Relaxed structures from a DFT study of these cases:
- an O vacancy with 2 N in place of 2 O beside it near the interface of amorphous HfO2 on amorphous In2O3
- an O vacancy near the interface of amorphous HfO2 on amorphous In2O3

They can include metastable forms and reference structures, such as a clean host or a free molecule. Learned potentials proposed many of the starting structures, and made any amorphous part.

A periodic cell (Hf40In52N2O155, charge +2), relaxed in HSE06:
249
Lattice="11 0 0 0 11 0 0 0 26.2338" pbc="T T T"
O 10.859 9.496 0.031
O 9.5 7.165 0.308
Hf 7.696 8.127 0.267
O 5.769 9.457 0.283
O 10.985 4.547 0.434
Hf 5.532 5.525 0.373
O 3.835 6.474 0.54
In 9.814 0.233 0.638
O 1.041 0.851 0.565
O 7.728 0.845 0.736
In 1.759 5.699 0.671
O 2.709 3.681 0.984
O 2.736 9.728 1.094
In 5.726 0.348 1.4
In 0.766 2.887 1.412
In 4.209 8.323 1.407
O 3.786 1.294 1.598
O 6.492 7.134 1.645
O 8.638 9.328 1.71
O 9.908 1.955 1.908
In 10.711 8.344 1.937
In 7.955 2.853 2.054
O 5.567 4.619 2.13
O 1.5 7.278 2.115
In 2.117 0.166 2.463
O 6.125 2.027 2.628
In 4.205 3.073 2.708
O 1.036 4.783 2.906
O 8.304 4.716 2.996
O 0.212 10.181 3.094
O 5.65 10.217 3.245
O 1.37 1.965 3.288
In 6.591 5.902 3.444
O 4.184 7.597 3.38
In 7.471 9.206 3.379
In 10.175 5.326 3.627
In 2.355 6.468 3.824
O 10.06 7.432 3.767
In 10.302 1.439 3.936
O 8.272 2.016 4.106
O 3.502 4.509 4.181
O 7.202 7.558 4.486
O 2.672 10.569 4.513
In 6.359 0.967 4.558
O 4.372 2.01 4.648
In 1.595 3.612 4.665
O 10.46 3.425 4.77
In 4.215 9.064 4.873
O 7.908 10.451 4.956
In 0.8 9.588 5.051
O 2.236 8.051 5.341
O 6.436 5 5.407
In 8.33 3.567 5.541
O 1.306 5.58 5.595
O 10.728 0.467 5.705
O 9.252 5.472 5.693
In 8.977 7.5 5.651
In 4.816 3.72 5.803
In 3.225 0.877 6.123
O 6.71 2.388 6.214
O 5.1 10.683 6.154
O 1.846 2.546 6.447
O 10.373 8.88 6.478
O 4.649 7.907 6.631
In 9.024 10.542 6.661
In 10.792 4.931 7.022
In 2.636 6.725 7.026
In 6.033 6.32 7.124
O 4.193 5.194 7.226
O 7.601 7.835 7.199
O 9.683 3.09 7.442
In 0.364 1.557 7.545
O 4.24 2.328 7.452
O 1.915 10.883 7.617
In 6.027 1.334 7.835
In 5.767 9.311 7.846
O 7.439 10.744 8.047
O 1.585 5.019 8.168
O 10.119 6.441 8.322
O 10.17 0.061 8.404
In 2.973 3.585 8.497
O 7.299 5.129 8.586
O 1.734 7.677 8.65
In 0.399 9.243 8.598
O 4.759 10.911 8.976
In 8.303 7.119 9.071
O 5.913 7.635 9.104
In 8.746 3.449 9.34
O 1.558 2.131 9.387
In 2.717 0.301 9.57
O 6.671 2.336 9.567
In 0.69 6.048 9.745
O 9.597 8.823 9.727
O 10.473 4.33 9.997
In 8.688 10.774 9.987
O 4.069 4.131 10.142
In 6.062 4.423 10.128
O 1.405 9.958 10.47
O 9.38 1.759 10.639
In 5.696 0.747 10.791
O 6.816 9.993 10.796
In 0.454 2.907 11.105
In 5.79 7.93 11.129
O 7.924 7.213 11.164
O 3.724 0.984 11.287
O 7.847 4.204 11.265
O 1.639 4.794 11.516
O 0.444 7.184 11.499
O 5.726 5.785 11.728
O 3.689 7.388 11.71
In 9.64 8.253 11.83
In 3.647 5.24 11.92
In 2.01 8.574 11.864
O 9.095 10.286 12.122
In 8.333 2.556 12.388
O 6.743 1.202 12.505
O 1.081 1.63 12.792
O 10.262 3.666 12.846
In 7.64 5.745 12.76
In 0.183 5.526 12.969
In 3.313 1.813 13.102
O 5.869 8.762 13.066
O 4.356 3.58 13.171
In 7.23 10.31 13.243
In 10.623 0.053 13.255
O 9.412 6.779 13.402
O 0.101 9.049 13.482
O 3.011 9.12 13.595
O 9.336 1.611 14.014
O 7.248 3.691 14.128
O 3.864 5.941 14.227
O 1.442 4.141 14.292
Hf 4.484 7.896 14.262
O 6.487 6.215 14.472
Hf 0.167 2.681 14.606
N 3.811 0.69 14.757
Hf 5.299 4.403 14.782
O 0.613 6.51 14.795
O 8.441 9.191 14.783
In 2.26 10.391 15.031
Hf 10.266 8.006 15.118
O 0.505 0.493 15.164
O 7.013 0.57 15.19
Hf 2.265 5.55 15.534
Hf 8.037 2.393 15.558
O 9.735 3.731 15.665
O 5.551 8.322 15.865
O 1.541 8.605 15.88
O 3.533 3.904 15.96
N 2.764 7.727 16.005
Hf 5.082 0.979 16.246
O 5.938 2.813 16.209
O 9.053 6.602 16.199
Hf 6.931 7.008 16.369
Hf 8.114 10.28 16.493
O 9.213 0.99 16.61
O 0.941 2.452 16.578
O 5.596 5.463 16.68
O 10.087 9.415 16.801
Hf 9.341 4.877 17.273
Hf 0.142 0.795 17.414
O 8.009 3.378 17.441
O 1.676 5.109 17.389
O 6.158 10.672 17.362
O 7.715 8.499 17.629
O 3.679 1.2 17.661
Hf 2.559 3.203 17.659
Hf 2.12 8.355 17.872
O 1.548 10.35 17.907
Hf 6.221 4.141 18.004
O 7.554 5.761 18.216
O 0.359 7.42 18.182
O 4.402 3.497 18.571
O 10.533 4.468 18.787
Hf 9.735 8.666 18.759
O 8.413 10.454 18.755
O 1.513 1.728 18.934
O 10.119 1.522 19.066
Hf 6.495 9.739 19.09
O 2.867 6.725 19.239
O 3.326 9.204 19.294
Hf 2.968 0.252 19.411
Hf 1.049 5.803 19.438
O 5.81 7.908 19.417
O 2.135 3.99 19.646
O 8.973 7.263 19.904
O 5.037 10.919 19.876
O 6.124 4.505 20.085
Hf 0.221 2.924 20.152
O 10.428 9.853 20.204
Hf 7.108 6.438 20.26
Hf 8.935 0.597 20.442
Hf 3.979 7.694 20.548
O 7.228 1.814 20.627
Hf 4.115 3.629 20.56
O 0.48 7.391 20.73
O 3.595 1.721 20.849
O 7.204 10.228 21.036
O 0.235 4.88 21.198
O 1.873 10.753 21.209
O 9.591 2.46 21.348
O 8.427 5.144 21.268
O 5.417 6.674 21.499
Hf 5.686 0.778 21.605
Hf 0.787 9.109 21.761
Hf 7.452 3.509 21.851
O 3.221 4.779 21.918
Hf 9.864 6.532 21.902
O 1.084 2.467 21.987
O 7.772 7.559 22.044
O 2.737 8.077 22.045
O 5.388 2.844 22.141
O 9.341 0.092 22.37
O 9.973 8.51 22.67
O 4.253 10.918 22.719
Hf 2.482 1.067 22.809
Hf 8.03 9.548 22.902
Hf 1.317 4.427 23.023
O 6.426 4.817 23.161
O 0.639 6.428 23.211
Hf 10.23 1.763 23.297
Hf 6.427 6.827 23.425
O 6.782 0.321 23.495
O 8.21 2.771 23.517
Hf 4.41 4.431 23.632
O 6.121 8.859 23.611
O 0.823 0.582 23.823
O 2.997 2.843 23.775
O 9.231 6.243 23.943
O 1.104 9.011 23.851
O 10.769 3.627 24.012
O 4.518 6.469 23.974
Hf 2.562 7.305 24.041
O 2.511 5.216 24.465
Hf 4.993 10.297 24.555
Hf 10.441 7.857 24.739
O 8.532 8.977 24.814
O 3.143 0.476 24.858
O 3.464 8.946 24.912
O 9.359 1.09 25.014
Hf 7.443 1.765 25.123
In 9.428 4.7 25.342
O 6.848 6.567 25.426
O 4.99 3.912 25.506
Hf 1.74 10.162 25.541
O 5.495 1.121 25.582
O 1.23 7.291 25.626
In 3.574 2.268 25.881
O 7.887 3.549 26.193

A periodic cell (Hf40In52N2O155, charge +2), relaxed in HSE06:
249
Lattice="11 0 0 0 11 0 0 0 26.2338" pbc="T T T"
O 10.885 9.499 0.039
Hf 7.699 8.163 0.234
Hf 5.457 5.589 0.27
O 9.5 7.19 0.295
O 5.819 9.513 0.27
O 10.954 4.53 0.442
O 3.755 6.546 0.482
In 9.81 0.241 0.592
O 1.049 0.845 0.583
O 7.733 0.868 0.716
In 1.699 5.7 0.791
O 2.688 3.697 0.974
O 2.776 9.737 1.154
In 5.727 0.394 1.386
In 0.757 2.871 1.399
In 4.284 8.341 1.437
O 3.78 1.323 1.586
O 6.401 7.219 1.601
O 8.637 9.339 1.7
O 9.904 1.942 1.891
In 7.966 2.874 2.018
O 5.502 4.694 2.041
In 10.682 8.373 1.959
O 1.468 7.321 2.167
In 2.133 0.181 2.501
O 6.121 2.085 2.602
In 4.202 3.112 2.681
O 1.023 4.809 2.892
O 8.273 4.754 2.93
O 0.201 10.205 3.116
O 5.644 10.244 3.215
O 1.357 1.977 3.285
In 6.542 5.92 3.394
O 4.18 7.593 3.406
In 7.457 9.223 3.366
In 10.141 5.328 3.607
O 10.021 7.431 3.762
In 10.286 1.426 3.925
In 2.339 6.491 3.853
O 8.26 2.034 4.081
O 3.485 4.514 4.168
In 6.348 0.986 4.534
O 7.175 7.561 4.451
O 2.661 10.57 4.529
O 4.362 2.008 4.628
O 10.444 3.431 4.738
In 1.58 3.615 4.659
In 4.195 9.059 4.898
O 7.894 10.467 4.945
In 0.782 9.596 5.072
O 6.413 4.997 5.367
O 2.217 8.06 5.364
In 8.314 3.561 5.542
O 1.295 5.577 5.591
In 8.94 7.493 5.637
O 10.705 0.471 5.709
O 9.229 5.465 5.677
In 4.8 3.714 5.79
In 3.215 0.877 6.131
O 6.697 2.381 6.204
O 5.085 10.673 6.155
O 1.827 2.535 6.437
O 10.339 8.869 6.47
O 4.629 7.894 6.64
In 9.005 10.535 6.661
In 10.772 4.919 7.009
In 2.624 6.708 7.034
In 6.011 6.301 7.111
O 4.178 5.181 7.216
O 7.565 7.814 7.192
O 4.23 2.324 7.441
O 9.665 3.082 7.435
In 0.355 1.542 7.553
O 1.905 10.867 7.622
In 6.013 1.319 7.823
In 5.742 9.301 7.857
O 7.422 10.728 8.047
O 1.567 4.989 8.155
O 10.091 6.4 8.324
O 10.161 0.044 8.403
In 2.954 3.558 8.507
O 7.273 5.12 8.578
O 1.71 7.648 8.641
In 0.39 9.224 8.611
O 4.745 10.906 8.98
In 8.279 7.097 9.061
O 5.865 7.632 9.114
O 1.546 2.098 9.389
In 8.74 3.429 9.354
O 6.653 2.326 9.549
In 2.702 0.268 9.597
In 0.674 6.008 9.738
O 9.571 8.797 9.698
O 10.47 4.29 10.021
In 8.685 10.765 9.987
O 4.047 4.128 10.139
In 6.041 4.399 10.118
O 1.402 9.91 10.482
O 9.36 1.744 10.635
In 5.682 0.758 10.788
O 6.805 9.99 10.812
In 0.443 2.845 11.127
In 5.74 7.895 11.136
O 7.888 7.202 11.151
O 3.713 0.978 11.304
O 7.819 4.163 11.271
O 1.64 4.725 11.524
O 0.424 7.119 11.476
O 5.692 5.773 11.702
In 9.627 8.214 11.791
O 3.625 7.371 11.884
In 3.629 5.2 11.956
In 1.92 8.563 11.968
O 9.124 10.274 12.084
In 8.344 2.527 12.431
O 6.743 1.183 12.497
In 7.621 5.714 12.73
O 1.082 1.575 12.809
O 10.26 3.583 12.861
In 0.175 5.429 12.945
O 5.78 8.747 13.04
In 3.304 1.767 13.148
In 7.207 10.257 13.136
O 4.358 3.555 13.182
In 10.638 10.995 13.278
O 9.403 6.711 13.358
O 0.08 8.962 13.374
O 2.926 9.18 13.695
O 9.341 1.561 14.065
O 7.258 3.631 14.156
Hf 4.373 7.909 14.235
O 1.456 4.046 14.343
O 3.857 5.922 14.292
O 6.505 6.152 14.449
O 8.348 9.169 14.648
Hf 0.195 2.58 14.683
O 0.61 6.408 14.737
N 3.821 0.734 14.842
Hf 5.296 4.364 14.801
Hf 10.278 7.909 15.015
O 0.484 0.398 15.169
O 6.992 0.593 15.194
In 2.313 10.386 15.276
Hf 8.07 2.378 15.603
Hf 2.251 5.505 15.573
O 9.778 3.696 15.701
O 5.508 8.313 15.814
O 1.325 8.502 15.893
O 3.549 3.856 15.975
N 2.582 7.697 16.104
O 9.024 6.6 16.172
Hf 5.136 0.995 16.283
O 5.973 2.829 16.263
Hf 6.894 6.994 16.295
Hf 8.083 10.237 16.358
O 0.949 2.281 16.644
O 9.997 9.329 16.578
O 9.201 0.899 16.671
O 5.611 5.464 16.679
Hf 9.393 4.883 17.272
O 1.641 4.962 17.392
O 2.094 10.456 17.43
O 6.261 10.713 17.43
Hf 0.136 0.526 17.5
O 8.046 3.401 17.47
Hf 2.569 3.093 17.633
O 7.678 8.512 17.558
O 3.858 1.326 17.811
Hf 6.245 4.174 18.027
Hf 1.854 8.423 17.952
O 0.201 7.1 18.052
O 7.58 5.792 18.236
Hf 9.703 8.502 18.484
O 4.378 3.689 18.576
O 10.506 4.361 18.817
O 0.231 9.717 18.844
O 1.484 1.537 18.974
O 8.559 10.264 18.98
O 10.101 1.427 19.103
Hf 6.557 9.7 19.104
O 2.848 6.648 19.217
Hf 3.003 0.195 19.365
Hf 1.057 5.713 19.39
O 5.779 7.894 19.401
O 3.099 9.137 19.446
O 2.093 3.845 19.645
O 8.996 7.33 19.944
O 5.009 10.785 19.883
Hf 0.206 2.849 20.114
O 6.161 4.526 20.118
Hf 7.142 6.459 20.256
Hf 8.731 0.771 20.417
O 7.079 1.9 20.543
Hf 4.094 3.597 20.537
Hf 3.982 7.608 20.503
O 0.541 7.44 20.637
O 3.621 1.661 20.832
O 7.136 10.311 21.069
O 0.248 4.903 21.188
O 9.497 2.562 21.303
O 8.425 5.22 21.316
O 1.813 10.69 21.285
O 5.473 6.695 21.535
Hf 5.601 0.762 21.594
Hf 7.431 3.566 21.834
O 3.241 4.799 21.868
Hf 9.913 6.603 21.851
Hf 1.073 8.939 21.897
O 1.029 2.437 21.983
O 7.819 7.657 22.058
O 9.393 0.103 22.179
O 5.357 2.867 22.158
O 2.885 7.978 22.155
O 10.094 8.578 22.623
O 4.222 10.897 22.739
Hf 2.428 1.044 22.83
Hf 8.065 9.593 22.888
Hf 1.32 4.447 22.983
O 6.464 4.815 23.186
O 0.712 6.506 23.163
Hf 10.209 1.788 23.252
Hf 6.496 6.837 23.419
O 6.782 0.334 23.476
O 8.2 2.747 23.474
Hf 4.433 4.407 23.589
O 2.987 2.837 23.731
O 6.167 8.86 23.658
O 0.783 0.607 23.859
O 9.28 6.29 23.914
O 1.221 8.991 23.941
O 10.761 3.651 23.975
O 4.615 6.422 24.095
Hf 2.65 7.255 24.196
O 2.544 5.187 24.415
Hf 5.018 10.299 24.566
Hf 10.474 7.873 24.739
O 8.581 9.008 24.79
O 3.135 0.483 24.868
O 9.333 1.039 24.942
O 3.527 8.943 25.005
Hf 7.436 1.776 25.096
In 9.431 4.739 25.323
O 6.918 6.556 25.43
O 4.98 3.906 25.481
O 5.491 1.143 25.562
Hf 1.787 10.176 25.621
O 1.201 7.207 25.657
In 3.565 2.292 25.862
O 7.923 3.54 26.148

A periodic cell (Hf40In52N2O155, charge +1, net moment 1 μB), relaxed in HSE06:
249
Lattice="11 0 0 0 11 0 0 0 26.2338" pbc="T T T"
O 10.862 9.498 0.03
O 9.503 7.162 0.3
Hf 7.7 8.124 0.26
O 5.764 9.451 0.298
O 10.993 4.546 0.432
Hf 5.571 5.506 0.374
O 3.869 6.451 0.53
In 9.814 0.234 0.633
O 1.04 0.852 0.568
In 1.783 5.688 0.619
O 7.728 0.85 0.735
O 2.715 3.677 0.983
O 2.73 9.725 1.089
In 5.729 0.342 1.41
In 0.77 2.892 1.424
In 4.191 8.309 1.384
O 3.788 1.29 1.607
O 6.532 7.1 1.637
O 8.646 9.33 1.7
O 9.911 1.951 1.913
In 10.73 8.33 1.924
In 7.958 2.849 2.058
O 5.584 4.603 2.137
O 1.523 7.254 2.087
In 2.119 0.162 2.462
O 6.132 2.017 2.635
In 4.214 3.066 2.714
O 1.048 4.764 2.909
O 8.322 4.711 2.988
O 0.23 10.159 3.093
O 1.375 1.956 3.292
O 5.667 10.213 3.256
In 6.613 5.894 3.444
O 4.2 7.594 3.359
In 7.491 9.205 3.376
In 10.191 5.312 3.629
O 10.078 7.417 3.75
In 2.371 6.453 3.806
In 10.306 1.431 3.94
O 8.278 2.016 4.11
O 3.513 4.508 4.181
O 7.223 7.554 4.477
O 2.692 10.564 4.511
In 6.373 0.96 4.569
O 4.383 2.012 4.651
In 1.604 3.604 4.672
O 10.469 3.412 4.766
In 4.239 9.057 4.861
O 7.941 10.451 4.945
In 0.827 9.581 5.053
O 2.262 8.035 5.319
O 6.457 4.998 5.406
In 8.35 3.558 5.555
O 1.311 5.573 5.591
In 9.002 7.492 5.639
O 10.746 0.458 5.703
O 9.275 5.464 5.693
In 4.835 3.721 5.807
In 3.246 0.87 6.128
O 5.122 10.685 6.144
O 6.723 2.387 6.219
O 1.86 2.535 6.445
O 10.397 8.869 6.465
O 4.677 7.913 6.624
In 9.046 10.525 6.66
In 10.808 4.927 7.041
In 2.655 6.715 7.012
In 6.059 6.323 7.13
O 4.217 5.199 7.222
O 7.639 7.836 7.184
O 4.258 2.33 7.448
O 9.694 3.078 7.429
In 0.386 1.544 7.55
O 1.938 10.874 7.611
In 6.045 1.337 7.846
In 5.793 9.313 7.848
O 7.459 10.746 8.03
O 1.617 5.011 8.16
O 10.134 6.431 8.337
O 10.191 0.048 8.402
In 2.996 3.575 8.511
O 7.319 5.117 8.579
O 1.735 7.666 8.611
In 0.417 9.233 8.612
O 4.775 10.912 8.964
In 8.318 7.123 9.078
O 5.978 7.623 9.085
In 8.767 3.439 9.335
O 1.59 2.112 9.384
In 2.738 0.279 9.578
O 6.688 2.329 9.577
In 0.726 6.037 9.748
O 9.617 8.818 9.731
O 10.522 4.292 9.944
In 8.699 10.762 9.991
In 6.091 4.423 10.138
O 4.104 4.098 10.15
O 1.44 9.928 10.471
O 9.393 1.746 10.626
In 5.711 0.738 10.805
O 6.821 9.986 10.751
In 0.486 2.903 11.106
In 5.786 7.923 11.118
O 7.938 7.218 11.171
O 3.739 0.932 11.311
O 7.887 4.212 11.251
O 3.686 7.348 11.39
O 1.661 4.778 11.508
O 0.472 7.165 11.489
O 5.754 5.77 11.75
In 9.675 8.238 11.841
In 3.666 5.244 11.908
In 2.075 8.524 11.854
O 9.101 10.271 12.121
In 8.362 2.559 12.371
O 6.781 1.194 12.502
O 1.091 1.622 12.773
O 10.286 3.661 12.828
In 7.671 5.753 12.773
In 0.217 5.518 12.987
In 3.306 1.766 13.13
O 5.895 8.773 13.054
O 4.38 3.515 13.17
In 10.619 0.052 13.263
In 7.263 10.307 13.275
O 9.452 6.764 13.403
O 0.17 9.057 13.424
O 3.079 8.869 13.64
O 9.33 1.617 14.006
O 7.264 3.75 14.111
O 3.881 5.909 14.106
O 1.47 4.129 14.303
Hf 4.673 7.816 14.39
O 6.455 6.285 14.466
Hf 0.194 2.674 14.606
Hf 5.307 4.397 14.746
N 3.767 0.58 14.76
O 0.702 6.536 14.767
O 8.596 9.277 14.802
In 2.24 10.222 14.977
O 0.527 0.505 15.136
O 6.995 0.559 15.182
Hf 10.403 8.086 15.156
Hf 8.033 2.394 15.539
Hf 2.337 5.584 15.537
O 9.742 3.733 15.641
O 5.848 8.451 15.857
O 1.193 8.765 15.946
O 3.553 3.924 15.951
Hf 5.063 0.958 16.223
O 5.931 2.802 16.174
O 9.123 6.626 16.208
N 3.267 7.544 16.196
Hf 7.052 7.005 16.414
Hf 8.099 10.292 16.523
O 9.171 1.027 16.608
O 0.928 2.44 16.581
O 5.654 5.477 16.65
O 10.061 9.601 16.959
Hf 9.379 4.865 17.251
Hf 0.117 0.741 17.386
O 8.008 3.396 17.41
O 1.655 5.112 17.362
O 6.143 10.707 17.397
Hf 2.542 3.198 17.646
O 3.693 1.231 17.661
Hf 2.106 8.354 17.728
O 7.782 8.5 17.69
O 1.578 10.379 17.924
Hf 6.221 4.151 17.981
O 7.585 5.76 18.221
O 0.338 7.418 18.164
O 4.394 3.534 18.552
O 10.533 4.452 18.784
Hf 9.749 8.688 18.805
O 8.364 10.493 18.803
O 1.512 1.731 18.931
O 10.121 1.507 19.065
Hf 6.48 9.749 19.109
O 2.86 6.692 19.242
O 3.307 9.184 19.218
Hf 2.95 0.238 19.379
Hf 1.043 5.823 19.417
O 5.812 7.9 19.39
O 2.124 3.991 19.631
O 8.968 7.265 19.939
O 5.003 10.889 19.907
Hf 0.221 2.922 20.13
O 6.125 4.51 20.073
O 10.408 9.891 20.25
Hf 7.101 6.444 20.255
Hf 8.924 0.617 20.452
Hf 4.102 3.641 20.54
Hf 3.959 7.712 20.493
O 7.207 1.825 20.637
O 0.458 7.421 20.704
O 3.604 1.732 20.842
O 7.171 10.237 21.068
O 0.232 4.899 21.187
O 1.882 10.758 21.203
O 9.585 2.475 21.344
O 8.416 5.153 21.281
O 5.402 6.695 21.479
Hf 5.664 0.79 21.604
Hf 0.787 9.122 21.753
Hf 7.436 3.522 21.853
O 3.207 4.773 21.918
Hf 9.857 6.545 21.887
O 1.078 2.478 21.982
O 2.733 8.093 22.017
O 5.373 2.866 22.148
O 7.758 7.572 22.056
O 9.314 0.116 22.393
O 9.967 8.521 22.671
O 4.244 10.933 22.735
Hf 2.474 1.078 22.799
Hf 8.023 9.559 22.908
Hf 1.31 4.441 23.005
O 6.414 4.834 23.162
O 0.657 6.452 23.183
Hf 10.224 1.781 23.293
Hf 6.387 6.848 23.402
O 6.768 0.339 23.519
O 8.201 2.787 23.521
Hf 4.4 4.43 23.623
O 6.118 8.876 23.633
O 0.816 0.595 23.816
O 2.992 2.845 23.779
O 1.104 9.028 23.841
O 9.259 6.25 23.945
O 4.487 6.477 23.941
O 10.764 3.645 24.005
Hf 2.554 7.317 24.009
O 2.493 5.222 24.471
Hf 4.988 10.312 24.562
Hf 10.44 7.868 24.728
O 8.54 8.995 24.821
O 3.135 0.483 24.865
O 3.46 8.949 24.907
O 9.361 1.122 25.024
Hf 7.437 1.774 25.122
In 9.43 4.71 25.346
O 6.838 6.581 25.403
O 4.992 3.912 25.497
Hf 1.739 10.164 25.536
O 5.489 1.126 25.602
O 1.232 7.304 25.612
In 3.574 2.27 25.882
O 7.872 3.574 26.2

A periodic cell (Hf40In52N2O155), relaxed in HSE06:
249
Lattice="11 0 0 0 11 0 0 0 26.2338" pbc="T T T"
O 10.857 9.497 0.039
O 9.501 7.165 0.31
Hf 7.699 8.123 0.26
O 5.767 9.453 0.311
O 10.993 4.534 0.42
Hf 5.573 5.488 0.372
O 3.874 6.438 0.54
In 9.811 0.234 0.637
O 1.034 0.842 0.586
In 1.786 5.673 0.581
O 7.719 0.854 0.743
O 2.71 3.667 0.996
O 2.731 9.695 1.114
In 5.721 0.339 1.42
In 0.759 2.892 1.442
In 4.219 8.295 1.393
O 3.774 1.277 1.619
O 6.519 7.107 1.645
O 8.636 9.33 1.703
O 9.898 1.95 1.923
In 10.719 8.31 1.923
In 7.942 2.846 2.06
O 5.581 4.595 2.14
O 1.499 7.21 2.079
In 2.108 0.148 2.47
O 6.118 2.01 2.647
In 4.202 3.061 2.714
O 1.018 4.723 2.908
O 8.31 4.709 2.988
O 0.226 10.13 3.089
O 1.355 1.936 3.305
O 5.653 10.2 3.26
In 6.599 5.892 3.448
O 4.197 7.579 3.369
In 7.482 9.197 3.374
In 10.178 5.303 3.639
In 2.363 6.436 3.792
O 10.057 7.407 3.753
In 10.285 1.433 3.951
O 8.258 2.017 4.117
O 3.495 4.505 4.176
O 7.206 7.553 4.484
O 2.68 10.55 4.517
In 6.351 0.949 4.58
O 4.358 2.01 4.65
In 1.592 3.59 4.673
O 10.453 3.405 4.79
In 4.233 9.05 4.871
O 7.936 10.451 4.934
In 0.813 9.566 5.051
O 2.251 8.02 5.304
O 6.436 4.995 5.406
In 8.32 3.553 5.564
O 1.28 5.566 5.569
In 8.983 7.482 5.648
O 10.731 0.441 5.697
O 9.247 5.455 5.691
In 4.817 3.713 5.807
In 3.231 0.856 6.134
O 5.109 10.689 6.142
O 6.694 2.383 6.223
O 1.841 2.514 6.438
O 10.38 8.857 6.461
O 4.662 7.924 6.64
In 9.029 10.514 6.657
In 10.783 4.897 7.026
In 2.632 6.7 6.99
In 6.029 6.321 7.139
O 4.193 5.198 7.205
O 7.616 7.827 7.193
O 4.238 2.33 7.446
O 9.661 3.054 7.42
In 0.369 1.526 7.545
O 1.914 10.854 7.606
In 6.018 1.331 7.855
In 5.779 9.301 7.904
O 7.436 10.746 8.006
O 1.599 4.983 8.125
O 10.104 6.396 8.327
O 10.167 0.042 8.398
In 2.979 3.562 8.523
O 7.303 5.09 8.563
O 1.705 7.643 8.574
In 0.415 9.233 8.601
O 4.732 10.913 8.954
In 8.29 7.091 9.073
O 5.942 7.577 9.1
In 8.753 3.414 9.333
O 1.578 2.089 9.368
In 2.716 0.264 9.592
O 6.666 2.304 9.592
In 0.72 6.008 9.714
O 9.594 8.813 9.692
O 10.526 4.247 9.915
In 8.658 10.748 9.988
O 4.098 4.116 10.134
In 6.083 4.412 10.134
O 1.427 9.898 10.45
O 9.367 1.718 10.62
O 6.763 9.941 10.62
In 5.684 0.695 10.828
In 0.473 2.858 11.094
O 7.881 4.193 11.237
O 7.931 7.202 11.162
In 5.763 7.929 11.152
O 3.717 0.947 11.322
O 1.687 4.729 11.448
O 0.466 7.114 11.443
O 3.649 7.369 11.437
O 5.752 5.774 11.73
In 9.674 8.232 11.761
In 3.67 5.255 11.913
In 2.023 8.539 11.919
O 9.013 10.249 12.139
In 8.331 2.534 12.363
O 6.767 1.141 12.512
O 1.075 1.597 12.747
O 10.282 3.649 12.802
In 7.659 5.736 12.766
In 0.28 5.457 12.92
O 5.877 8.795 13.082
In 3.296 1.8 13.151
O 4.405 3.534 13.158
O 0.147 9.027 13.234
In 10.572 0.028 13.274
O 9.47 6.737 13.349
In 7.247 10.296 13.402
O 3.058 8.99 13.673
O 9.309 1.626 13.993
O 7.271 3.754 14.074
O 3.919 5.932 14.086
O 1.524 4.095 14.271
O 6.506 6.29 14.479
Hf 4.573 7.863 14.491
Hf 0.206 2.69 14.592
Hf 5.328 4.425 14.746
O 0.781 6.505 14.651
N 3.769 0.659 14.814
Hf 10.358 7.931 14.945
O 8.721 9.332 14.903
O 0.494 0.558 15.099
In 2.214 10.315 15.069
O 7.032 0.559 15.233
Hf 8.052 2.43 15.534
O 9.754 3.768 15.626
Hf 2.403 5.647 15.559
O 5.913 8.507 15.847
O 0.898 8.848 15.799
O 3.595 3.95 15.951
Hf 5.109 0.977 16.248
O 5.966 2.822 16.174
O 9.143 6.62 16.17
N 3.247 7.503 16.174
Hf 7.068 7.043 16.415
O 9.202 1.122 16.611
O 0.962 2.483 16.562
O 5.711 5.493 16.644
Hf 8.193 10.352 16.631
Hf 9.398 4.878 17.261
O 10.164 9.893 17.3
Hf 0.136 0.764 17.396
O 8.03 3.42 17.415
O 1.71 5.136 17.392
Hf 2.023 8.407 17.449
O 6.184 10.719 17.449
O 1.866 10.502 17.505
Hf 2.579 3.192 17.616
O 3.816 1.307 17.742
O 7.899 8.518 17.702
Hf 6.247 4.186 17.988
O 0.381 7.398 18.146
O 7.621 5.778 18.244
O 4.401 3.645 18.539
O 10.563 4.449 18.78
O 1.491 1.622 18.921
Hf 9.852 8.678 18.902
O 8.323 10.533 18.881
O 10.101 1.529 19.081
Hf 6.504 9.702 19.123
O 3.01 9.072 19.197
Hf 2.954 0.176 19.314
O 5.804 7.848 19.318
Hf 1.123 5.815 19.41
O 3.026 6.375 19.549
O 2.101 3.882 19.62
O 8.931 7.301 19.996
O 4.916 10.654 19.965
Hf 0.223 2.913 20.117
O 6.142 4.513 20.102
Hf 7.09 6.447 20.28
O 10.457 9.945 20.299
Hf 8.91 0.642 20.474
Hf 4.09 3.66 20.516
Hf 3.959 7.746 20.475
O 7.172 1.816 20.643
O 0.419 7.46 20.648
O 3.695 1.701 20.753
O 7.136 10.225 21.103
O 0.256 4.913 21.177
O 1.917 10.767 21.206
O 8.419 5.155 21.301
O 9.574 2.497 21.36
O 5.417 6.763 21.504
Hf 5.617 0.767 21.575
Hf 0.829 9.121 21.757
Hf 7.417 3.524 21.855
Hf 9.86 6.555 21.881
O 1.083 2.473 21.98
O 3.187 4.712 21.956
O 2.738 8.099 22.034
O 7.765 7.573 22.104
O 5.352 2.865 22.164
O 9.282 0.134 22.417
O 9.981 8.534 22.676
Hf 2.451 1.072 22.809
O 4.233 10.951 22.762
Hf 8.014 9.563 22.922
Hf 1.306 4.446 22.999
O 6.406 4.838 23.162
O 0.679 6.472 23.155
Hf 10.213 1.789 23.298
Hf 6.368 6.854 23.413
O 6.75 0.344 23.541
O 8.184 2.796 23.533
Hf 4.399 4.4 23.622
O 6.118 8.877 23.674
O 0.801 0.596 23.814
O 2.986 2.821 23.812
O 1.116 9.037 23.849
O 10.756 3.649 23.999
O 9.291 6.255 23.958
O 4.474 6.452 23.951
Hf 2.558 7.312 24.005
O 2.47 5.214 24.492
Hf 4.983 10.32 24.575
Hf 10.44 7.879 24.724
O 8.546 9.004 24.836
O 3.117 0.461 24.89
O 3.469 8.933 24.924
O 9.354 1.137 25.038
Hf 7.423 1.77 25.122
In 9.422 4.703 25.344
O 6.843 6.57 25.414
O 4.985 3.897 25.507
O 5.474 1.128 25.622
O 1.231 7.317 25.61
Hf 1.748 10.131 25.563
In 3.554 2.256 25.891
O 7.855 3.582 26.209
